Relaxed surfaces of Rh3Pt4As8P6 (P21/c)

Miller indices refer to the conventional cell with roughly a = 20.2 Å, b = 5.9 Å, c = 5.9 Å, beta = 93.3°. A slab's termination, or an adsorbate's site, needn't be the most stable one. Unless it was free, the lattice is the bulk crystal's, which may come from another functional.

A (100) slab with CO added as an adsorbate (As32COP24Pt16Rh12), relaxed in r2SCAN with the first 40 atoms held:
86
Lattice="5.897 5.8951 0 -5.897 5.8951 0 0 0 32.9465" pbc="T T F"
As -0.693 0.724 5.909
As -0.693 6.619 5.909
As -3.642 8.119 5.909
As 2.255 8.119 5.909
Pt 0.062 2.913 6.772
Pt -2.887 5.93 6.772
Pt 3.01 5.93 6.772
Pt 0.062 8.808 6.772
As -2.251 3.583 7.326
As -5.199 5.26 7.326
As 0.698 5.26 7.326
As -2.251 9.478 7.326
As 0.732 2.227 9.024
As -2.216 6.616 9.024
As 3.681 6.616 9.024
As 0.732 8.122 9.024
Rh 0 0 9.644
Rh -2.948 2.948 9.644
Rh 2.948 2.948 9.644
Rh 0 5.895 9.644
As -0.692 3.641 10.347
As -3.64 5.202 10.347
As 2.257 5.202 10.347
As -0.692 9.536 10.347
As 2.254 2.288 11.904
As -0.695 6.554 11.904
As 5.202 6.554 11.904
As 2.254 8.183 11.904
Pt -0.017 2.937 12.669
Pt -2.965 5.906 12.669
Pt 2.932 5.906 12.669
Pt -0.017 8.832 12.669
As -2.293 3.619 13.368
As 3.604 3.619 13.368
As 0.655 5.223 13.368
As 0.655 11.118 13.368
As 0.642 2.28 15
As -2.307 6.563 15
As 3.59 6.563 15
As 0.642 8.175 15
Pt -2.955 2.992 15.706
Pt 2.942 2.993 15.707
Pt -0.006 5.851 15.708
Pt -0.008 11.746 15.705
P -0.691 3.618 16.32
P -3.64 5.226 16.32
P 2.258 5.228 16.324
P -0.691 9.511 16.32
P -0.625 0.681 17.928
P -0.622 6.573 17.932
P -3.571 8.164 17.928
P 2.328 8.163 17.932
Rh 0.033 2.958 18.547
Rh -2.914 5.894 18.544
Rh 0.032 8.845 18.547
Rh 2.979 5.889 18.556
P -2.167 3.688 18.922
P -5.117 5.158 18.909
P 0.776 5.162 18.932
P -2.168 9.577 18.922
P 0.815 2.202 20.607
P -2.137 6.64 20.614
P 3.756 6.646 20.626
P 0.815 8.086 20.613
Rh -1.381 2.951 20.99
Rh -4.332 5.903 20.972
Rh 1.554 5.896 21.003
Rh -1.378 8.829 20.991
P 2.241 3.625 21.581
P 5.191 5.219 21.584
P 2.244 9.519 21.578
P -0.756 5.23 21.659
P -0.745 2.292 23.247
P -3.735 6.563 23.209
P 2.174 6.552 23.285
P -0.752 8.226 23.281
Pt 1.532 2.949 23.671
Pt 4.476 5.911 23.672
Pt 1.528 8.85 23.675
Pt -1.415 5.931 23.87
As -2.165 3.564 24.548
As -5.11 5.199 24.499
As -2.171 9.589 24.509
As 0.901 5.183 24.644
C -1.776 6.398 25.708
O -1.952 6.611 26.809

A (100) slab with CO added as an adsorbate (As32COP24Pt16Rh12), relaxed in r2SCAN with the first 44 atoms held:
86
Lattice="5.897 5.8951 0 -5.897 5.8951 0 0 0 32.9465" pbc="T T F"
As -2.223 3.668 5.964
As -5.171 5.174 5.964
As 0.726 5.174 5.964
As -2.223 9.563 5.964
Pt 1.483 2.939 6.79
Pt -1.465 5.903 6.79
Pt 4.432 5.903 6.79
Pt 1.483 8.834 6.79
P -0.796 2.287 7.178
P -3.745 6.555 7.178
P 2.152 6.555 7.178
P -0.796 8.182 7.178
P 2.264 3.625 8.867
P -0.684 5.217 8.867
P 5.213 5.217 8.867
P 2.264 9.52 8.867
Rh -1.353 2.946 9.466
Rh -4.302 5.897 9.466
Rh 1.595 5.897 9.466
Rh -1.353 8.841 9.466
P 0.845 2.207 9.849
P -2.103 6.636 9.849
P 3.794 6.636 9.849
P 0.845 8.102 9.849
P -2.164 3.688 11.518
P -5.113 5.154 11.518
P 0.784 5.154 11.518
P -2.164 9.584 11.518
Rh 0.034 2.949 11.9
Rh -2.914 5.893 11.9
Rh 2.983 5.893 11.9
Rh 0.034 8.844 11.9
P -0.619 0.68 12.514
P -0.619 6.575 12.514
P -3.567 8.163 12.514
P 2.33 8.163 12.514
P -0.692 3.616 14.122
P -3.641 5.226 14.122
P 2.256 5.226 14.122
P -0.692 9.511 14.122
Pt -2.954 2.995 14.739
Pt 2.943 2.995 14.739
Pt -0.006 5.848 14.739
Pt -0.006 11.743 14.739
As 0.64 2.28 15.449
As -2.307 6.565 15.445
As 3.589 6.563 15.447
As 0.64 8.173 15.448
As -2.292 3.628 17.074
As 3.598 3.621 17.082
As 0.656 5.215 17.077
As 0.654 11.109 17.076
Pt -0.017 2.935 17.779
Pt -2.967 5.909 17.772
Pt 2.93 5.907 17.775
Pt -0.022 8.829 17.779
As 2.244 2.282 18.535
As -0.696 6.555 18.525
As 5.203 6.564 18.519
As 2.252 8.177 18.516
As -0.694 3.644 20.107
As -3.656 5.186 20.078
As 2.237 5.182 20.091
As -0.723 9.56 20.094
Rh -2.948 2.955 20.781
Rh 2.927 2.951 20.803
Rh -5.891 5.899 20.782
Rh -0.006 5.883 20.8
As -2.233 6.618 21.39
As 3.679 6.612 21.394
As 0.72 8.133 21.392
As 0.679 2.262 21.538
As -2.301 3.598 23.072
As -5.196 5.271 23.061
As 0.684 5.317 23.121
As -2.276 9.491 23.094
Pt -2.894 5.943 23.651
Pt 3.008 5.952 23.658
Pt 0.051 8.833 23.651
Pt 0.035 2.963 23.861
As -0.714 6.67 24.528
As 2.245 8.147 24.524
As 5.216 6.503 24.566
As -3.55 8.135 24.608
C -0.342 3.478 25.686
O -0.546 3.699 26.783
